Relaxed surfaces of AuInS2 (R-3m)

Miller indices refer to the conventional cell with roughly a = 3.9 Å, c = 22.0 Å. A slab's termination, or an adsorbate's site, needn't be the most stable one. Unless it was free, the lattice is the bulk crystal's, which may come from another functional.

A (01-12) slab (5 Au, 5 In and 10 S atoms), relaxed in r2SCAN:
20
Lattice="3.8821 0 0 0 7.6395 0 0 0 28.5354" pbc="T T F"
S 0 3.483 7.063
Au 0 5.638 7.909
In 1.941 2.141 8.016
S 0 0.261 8.42
S 1.941 2.481 10.515
In 0 0.784 11.003
Au 1.941 4.663 11.14
S 1.941 6.853 11.724
S 0 1.506 13.587
Au 0 3.694 14.268
In 1.941 7.514 14.268
S 0 5.883 14.948
S 1.941 0.535 16.812
Au 1.941 2.725 17.395
In 0 6.604 17.532
S 1.941 4.907 18.021
S 0 7.128 20.115
In 1.941 5.247 20.52
Au 0 1.75 20.626
S 0 3.905 21.473

A (0001) slab (4 Au, 4 In and 8 S atoms), relaxed in r2SCAN:
16
Lattice="3.8821 0 0 0 6.7239 0 0 0 28.9466" pbc="T T F"
S 1.941 1.037 8.518
S 0 3.895 8.503
In 0 6.225 8.717
Au 1.941 1.183 10.835
Au 0 4.147 10.786
S 1.941 1.153 13.129
S 0 4.453 13.073
In 1.941 5.577 14.412
In 0 2.267 14.535
S 0 6.692 15.817
S 1.941 3.392 15.874
Au 0 6.661 18.111
Au 1.941 3.698 18.16
In 1.941 1.62 20.23
S 0 0.084 20.428
S 1.941 3.95 20.443

A (01-12) slab (7 Au, 7 In and 14 S atoms), relaxed in r2SCAN with the first 6 atoms held:
28
Lattice="3.8821 0 0 0 7.6395 0 0 0 34.9634" pbc="T T F"
S 0 5.876 14.937
S 1.941 0.526 16.812
Au 1.941 2.708 17.482
In 0 6.527 17.482
S 1.941 4.89 18.151
S 0 7.179 20.026
S 0 3.479 7.056
Au 0 5.636 7.898
In 1.941 2.144 8.017
S 0 0.257 8.415
S 1.941 2.473 10.515
In 0 0.77 10.997
Au 1.941 4.652 11.16
S 1.941 6.845 11.735
S 0 1.506 13.573
Au 0 3.693 14.248
In 1.941 7.539 14.28
Au 0 1.722 20.715
In 1.941 5.516 20.683
S 0 3.91 21.39
S 1.941 6.21 23.228
Au 1.941 0.764 23.803
In 0 4.645 23.966
S 1.941 2.942 24.448
S 0 5.159 26.548
In 1.941 3.272 26.947
Au 0 7.419 27.065
S 0 1.936 27.908
